Relaxed structures: Im-3m Ta(110) on Pmmn CuTe(001)

15 cells of Ta(110) on 9 of CuTe(001), with [1-1-1] along [120]; the film is strained by +0.4% and −0.9% in the plane and +0.3% along its normal. The learned potential PET-MAD placed the film on the substrate, for up to three pairs of terminations. DFT then relaxed up to 6 Å on each side of the interface, with the rest of the substrate held and the rest of the film rigid, and the same atoms of each slab alone.

The interface (Cu36Ta75Te36), relaxed in r2SCAN+rVV10:
147
Lattice="3.1949 7.9688 0 -12.7795 3.9844 0 0 0 35.84" pbc="T T F"
Te -11.184 3.971 6.664
Te -7.989 3.971 6.664
Te -4.795 3.971 6.664
Te -1.6 3.971 6.664
Te -11.184 7.956 6.664
Te -7.989 7.956 6.664
Te -4.795 7.956 6.664
Te -1.6 7.956 6.664
Te 1.595 7.956 6.664
Cu -4.791 1.978 8.327
Cu -1.596 1.978 8.327
Cu -11.181 5.963 8.327
Cu -7.986 5.963 8.327
Cu -4.791 5.963 8.327
Cu -1.596 5.963 8.327
Cu 1.599 5.963 8.327
Cu -7.986 9.947 8.327
Cu -4.791 9.947 8.327
Cu -9.579 3.976 8.846
Cu -6.384 3.976 8.846
Cu -3.189 3.976 8.846
Cu 0.006 3.976 8.846
Cu -9.579 7.96 8.846
Cu -6.384 7.96 8.846
Cu -3.189 7.96 8.846
Cu 0.006 7.96 8.846
Cu -9.579 11.945 8.846
Te -3.198 1.985 10.499
Te -0.003 1.985 10.499
Te -9.587 5.969 10.499
Te -6.393 5.969 10.499
Te -3.198 5.969 10.499
Te -0.003 5.969 10.499
Te -9.587 9.953 10.499
Te -6.392 9.953 10.499
Te -3.198 9.953 10.499
Te -11.188 7.918 13.246
Te 1.524 8.022 13.319
Te -8.292 11.503 13.416
Te -1.409 4.313 13.514
Te -1.528 8.249 13.944
Te -4.45 7.858 14.008
Te -4.544 4.259 14.129
Te -8.154 3.654 14.178
Te -7.832 7.68 14.26
Cu -11.434 5.827 14.659
Cu -1.387 2.096 14.858
Cu 1.763 5.948 14.862
Cu -6.121 9.524 15.038
Cu -5.976 6.107 15.234
Cu -0.957 6.168 15.319
Cu -4.185 2.175 15.539
Cu 0.151 3.993 15.498
Cu 3.109 7.966 15.528
Cu -10.274 3.847 15.622
Cu -8.567 5.729 15.736
Cu -10.121 7.736 15.68
Cu 0.561 8.102 15.754
Cu -6.31 3.695 15.949
Cu -2.568 4.187 15.871
Cu -8.554 9.646 15.921
Cu -4.392 7.936 16.526
Te -2.389 2.26 17.621
Te -2.705 9.651 17.554
Te 0.929 3.269 17.74
Te -6.425 8.945 17.681
Te -3.393 5.898 17.822
Cu -8.925 7.724 17.846
Te -6.639 5.387 17.925
Te -0.23 6.76 17.911
Te -9.677 11.238 17.925
Te -9.786 4.44 18.04
Ta -4.015 1.256 19.784
Ta -4.037 8.428 19.798
Ta -0.752 2.064 19.879
Ta -6.136 3.091 19.968
Ta -2.912 3.869 19.961
Ta 0.277 4.72 20.021
Ta -10.324 6.815 20.011
Ta -7.2 7.572 20.002
Ta -5.013 5.711 20.104
Ta -1.887 6.539 20.073
Ta 1.373 7.319 20.079
Ta -9.278 9.401 20.052
Ta -6.101 10.288 20.069
Ta -11.463 4.129 20.151
Ta -8.211 4.952 20.15
Ta -2.391 1.623 22.27
Ta 0.804 2.43 22.329
Ta -4.49 3.46 22.321
Ta -1.323 4.261 22.331
Ta -0.261 6.946 22.343
Ta -5.557 8.001 22.311
Ta -2.384 8.799 22.251
Ta -7.68 2.673 22.355
Ta -9.838 4.538 22.398
Ta 1.874 5.062 22.35
Ta -6.618 5.334 22.385
Ta -3.439 6.138 22.355
Ta -8.761 7.199 22.364
Ta 2.93 7.731 22.378
Ta -7.702 9.838 22.37
Ta -0.782 2.017 24.644
Ta -6.107 3.079 24.644
Ta -2.912 3.876 24.644
Ta -11.431 4.142 24.644
Ta 0.283 4.673 24.644
Ta -8.237 4.939 24.644
Ta -5.042 5.736 24.644
Ta -1.847 6.533 24.644
Ta -10.366 6.798 24.644
Ta 1.348 7.33 24.644
Ta -7.172 7.595 24.644
Ta -3.977 8.392 24.644
Ta -0.782 9.189 24.644
Ta -9.302 9.455 24.644
Ta -6.107 10.251 24.644
Ta -2.38 1.619 27.012
Ta 0.815 2.416 27.012
Ta -7.705 2.682 27.012
Ta -4.51 3.478 27.012
Ta -1.315 4.275 27.012
Ta -9.835 4.541 27.012
Ta 1.88 5.072 27.012
Ta -6.64 5.338 27.012
Ta -3.445 6.135 27.012
Ta -0.25 6.932 27.012
Ta -8.77 7.197 27.012
Ta 2.945 7.728 27.012
Ta -5.575 7.994 27.012
Ta -2.38 8.791 27.012
Ta -7.705 9.854 27.012
Ta -0.786 2.014 29.223
Ta -6.11 3.077 29.223
Ta -2.916 3.874 29.223
Ta -11.435 4.139 29.223
Ta 0.279 4.67 29.223
Ta -8.24 4.936 29.223
Ta -5.045 5.733 29.223
Ta -1.851 6.53 29.223
Ta -10.37 6.795 29.223
Ta 1.344 7.327 29.223
Ta -7.175 7.592 29.223
Ta -3.98 8.389 29.223
Ta -0.786 9.186 29.223
Ta -9.305 9.452 29.223
Ta -6.11 10.249 29.223

The strained slab of Im-3m Ta(110) alone (Ta75), relaxed in r2SCAN+rVV10:
75
Lattice="3.1949 7.9688 0 -12.7795 3.9844 0 0 0 22.4" pbc="T T F"
Ta -0.785 2.029 6.636
Ta -6.11 3.091 6.636
Ta -2.915 3.888 6.636
Ta -11.435 4.154 6.636
Ta 0.28 4.685 6.636
Ta -8.24 4.951 6.636
Ta -5.045 5.748 6.636
Ta -1.85 6.545 6.636
Ta -10.37 6.81 6.636
Ta 1.344 7.342 6.636
Ta -7.175 7.607 6.636
Ta -3.98 8.404 6.636
Ta -0.786 9.201 6.636
Ta -9.305 9.467 6.636
Ta -6.11 10.264 6.636
Ta -2.383 1.631 8.882
Ta 0.812 2.428 8.882
Ta -7.707 2.693 8.882
Ta -4.513 3.49 8.882
Ta -1.318 4.287 8.882
Ta -9.837 4.553 8.882
Ta 1.877 5.084 8.882
Ta -6.643 5.35 8.882
Ta -3.448 6.146 8.882
Ta -0.253 6.943 8.882
Ta -8.772 7.209 8.882
Ta 2.942 7.74 8.882
Ta -5.577 8.006 8.882
Ta -2.383 8.803 8.882
Ta -7.707 9.865 8.882
Ta -0.785 2.029 11.201
Ta -6.11 3.091 11.201
Ta -2.915 3.888 11.201
Ta -11.435 4.154 11.201
Ta 0.279 4.685 11.201
Ta -8.24 4.951 11.201
Ta -5.045 5.748 11.201
Ta -1.85 6.545 11.201
Ta -10.37 6.81 11.201
Ta 1.344 7.342 11.201
Ta -7.175 7.607 11.201
Ta -3.98 8.404 11.201
Ta -0.785 9.201 11.201
Ta -9.305 9.467 11.201
Ta -6.11 10.264 11.201
Ta -2.384 1.631 13.569
Ta 0.811 2.428 13.569
Ta -7.709 2.694 13.569
Ta -4.514 3.49 13.569
Ta -1.319 4.287 13.569
Ta -9.838 4.553 13.569
Ta 1.876 5.084 13.569
Ta -6.644 5.35 13.569
Ta -3.449 6.147 13.569
Ta -0.254 6.944 13.569
Ta -8.774 7.209 13.569
Ta 2.941 7.74 13.569
Ta -5.579 8.006 13.569
Ta -2.384 8.803 13.569
Ta -7.709 9.865 13.569
Ta -0.789 2.026 15.78
Ta -6.114 3.089 15.78
Ta -2.919 3.886 15.78
Ta -11.439 4.151 15.78
Ta 0.276 4.682 15.78
Ta -8.244 4.948 15.78
Ta -5.049 5.745 15.78
Ta -1.854 6.542 15.78
Ta -10.374 6.808 15.78
Ta 1.341 7.339 15.78
Ta -7.179 7.604 15.78
Ta -3.984 8.401 15.78
Ta -0.789 9.198 15.78
Ta -9.309 9.464 15.78
Ta -6.114 10.261 15.78
